Relaxed surfaces of Cu2Be3Te4 (P-4m2)

Miller indices refer to the conventional cell with roughly a = 4.0 Å, c = 11.8 Å. A slab's termination, or an adsorbate's site, needn't be the most stable one. Unless it was free, the lattice is the bulk crystal's, which may come from another functional.

A (101) slab (9 Be, 6 Cu and 12 Te atoms), relaxed in r2SCAN+rVV10 with the first 9 atoms held:
27
Lattice="4.0205 0 0 0 12.4416 0 0 0 25.125" pbc="T T F"
Be 2.01 0.987 10.935
Te 0 2.296 11.382
Cu 0 9.843 11.835
Te 2.01 11.447 12.382
Be 2.01 6.258 12.735
Te 0 7.59 13.19
Be 0 2.973 13.737
Cu 2.01 9.194 13.737
Te 2.01 4.299 14.19
Te 0 3.585 7.527
Be 2.01 2.343 7.839
Te 2.01 0.122 8.657
Te 0 8.706 8.741
Cu 0 11.175 9.2
Be 2.01 7.703 9.562
Be 0 4.224 9.886
Cu 2.01 9.943 10.226
Te 2.01 5.532 10.416
Be 2.01 12.008 14.834
Te 0 0.938 15.131
Cu 0 8.731 15.538
Cu 2.01 7.452 16.15
Te 2.01 10.145 16.323
Be 2.01 5.049 16.554
Be 0 2.23 17.147
Te 0 6.395 17.302
Te 2.01 3.083 18.062

A (114) slab (18 Be, 12 Cu and 24 Te atoms), relaxed in r2SCAN+rVV10 with the first 18 atoms held:
54
Lattice="5.6859 0 0 0 16.3691 0 0 0 24.7939" pbc="T T F"
Te 4.264 2.313 11.22
Be 0 0.313 11.264
Te 4.264 14.699 11.326
Cu 0 4.519 11.375
Cu 2.843 4.519 11.375
Te 4.264 10.708 11.423
Be 0 12.703 11.375
Te 4.264 6.725 11.529
Be 0 8.725 11.485
Te 1.421 0.338 13.265
Be 2.843 14.707 13.309
Cu 0 2.544 13.419
Cu 2.843 2.544 13.419
Be 2.843 10.728 13.419
Te 1.421 12.724 13.371
Be 2.843 6.75 13.529
Te 1.421 8.733 13.468
Te 1.421 4.75 13.574
Te 4.596 6.379 6.477
Te 4.133 2.296 7.134
Te 4.018 10.695 7.196
Te 4.158 14.662 7.206
Be 5.182 4.368 7.642
Cu 5.384 8.578 7.624
Be 5.27 0.305 7.791
Cu 3.09 7.867 7.815
Be 5.244 12.632 7.835
Cu 5.002 6.393 9.012
Te 1.393 4.339 9.104
Be 2.811 2.313 9.174
Te 1.43 0.314 9.303
Be 2.881 10.717 9.346
Be 2.841 14.667 9.273
Te 1.372 8.766 9.449
Te 1.4 12.684 9.376
Cu 2.537 6.473 9.7
Cu 5.38 0.59 15.094
Te 4.215 14.666 15.345
Te 4.243 10.748 15.418
Be 0.038 12.715 15.448
Te 4.272 6.749 15.491
Be 5.684 8.765 15.521
Be 5.654 4.75 15.62
Te 4.236 2.724 15.689
Cu 2.159 0.67 15.782
Be 2.427 6.758 17.003
Be 2.402 10.8 16.959
Cu 0.247 15.565 16.979
Be 2.339 2.694 17.152
Cu 2.541 14.854 17.17
Te 1.315 8.77 17.588
Te 1.175 12.737 17.598
Te 1.29 4.767 17.66
Te 1.753 0.684 18.317

A (201) slab (18 Be, 12 Cu and 24 Te atoms), relaxed in r2SCAN+rVV10 with the first 20 atoms held:
54
Lattice="4.0205 0 0 0 23.8889 0 0 0 26.1495" pbc="T T F"
Cu 2.01 11.268 11.093
Cu 0 23.212 11.093
Te 2.01 0.994 11.378
Be 2.01 14.326 11.615
Te 0 15.689 11.848
Be 0 5.126 12.084
Te 2.01 6.508 12.32
Be 2.01 19.816 12.553
Te 0 21.204 12.79
Cu 0 10.929 13.075
Cu 2.01 22.874 13.075
Te 2.01 12.6 13.36
Be 2.01 2.043 13.597
Te 0 3.406 13.83
Be 0 16.733 14.066
Te 2.01 18.114 14.301
Be 2.01 7.533 14.534
Te 0 8.921 14.771
Cu 2.01 10.591 15.056
Cu 0 22.536 15.056
Te 2.01 1.635 7.415
Te 0 16.568 7.794
Cu 0 0.299 8.011
Te 2.01 7.251 8.22
Be 2.01 15.381 8.222
Te 0 21.692 8.345
Be 0 6.063 8.664
Cu 2.01 23.399 9.207
Te 2.01 13.296 9.328
Be 2.01 20.89 9.307
Be 2.01 2.719 9.513
Cu 0 11.867 9.707
Te 0 4.049 9.907
Be 0 17.413 10.09
Te 2.01 18.793 10.39
Be 2.01 8.162 10.482
Te 0 9.567 10.741
Te 2.01 0.285 15.38
Be 2.01 13.599 15.599
Te 0 14.983 15.766
Cu 2.01 21.387 15.787
Be 0 4.404 16.087
Te 2.01 5.797 16.254
Be 2.01 19.156 16.557
Cu 0 10.617 16.728
Te 0 20.616 17.12
Be 2.01 1.803 17.206
Te 2.01 12.068 17.47
Be 0 16.524 17.575
Cu 2.01 9.518 17.708
Te 0 2.809 17.956
Be 2.01 7.292 18.083
Te 2.01 17.495 18.37
Te 0 8.292 18.989

A (100) slab (9 Be, 6 Cu and 12 Te atoms), relaxed in r2SCAN+rVV10 with the first 9 atoms held:
27
Lattice="4.0205 0 0 0 11.7741 0 0 0 24.3113" pbc="T T F"
Cu 2.01 0 11.151
Be 2.01 3.102 11.151
Te 0 4.485 11.151
Be 2.01 8.672 11.151
Te 0 10.08 11.151
Cu 0 0 13.161
Te 2.01 1.694 13.161
Be 0 5.887 13.161
Te 2.01 7.289 13.161
Te 0 10.147 6.815
Te 0 4.711 6.916
Be 2.01 3.607 7.477
Be 2.01 9.003 7.55
Cu 2.01 11.076 8.341
Te 2.01 1.809 9.046
Be 0 5.865 9.108
Te 2.01 7.272 9.156
Cu 0 0.217 9.422
Te 0 4.436 15.136
Be 2.01 8.663 15.243
Te 0 10.09 15.207
Cu 2.01 0.184 15.257
Be 2.01 3.041 15.34
Cu 0 0.409 16.666
Be 0 6.247 16.676
Te 2.01 7.351 17.303
Te 2.01 1.755 17.369
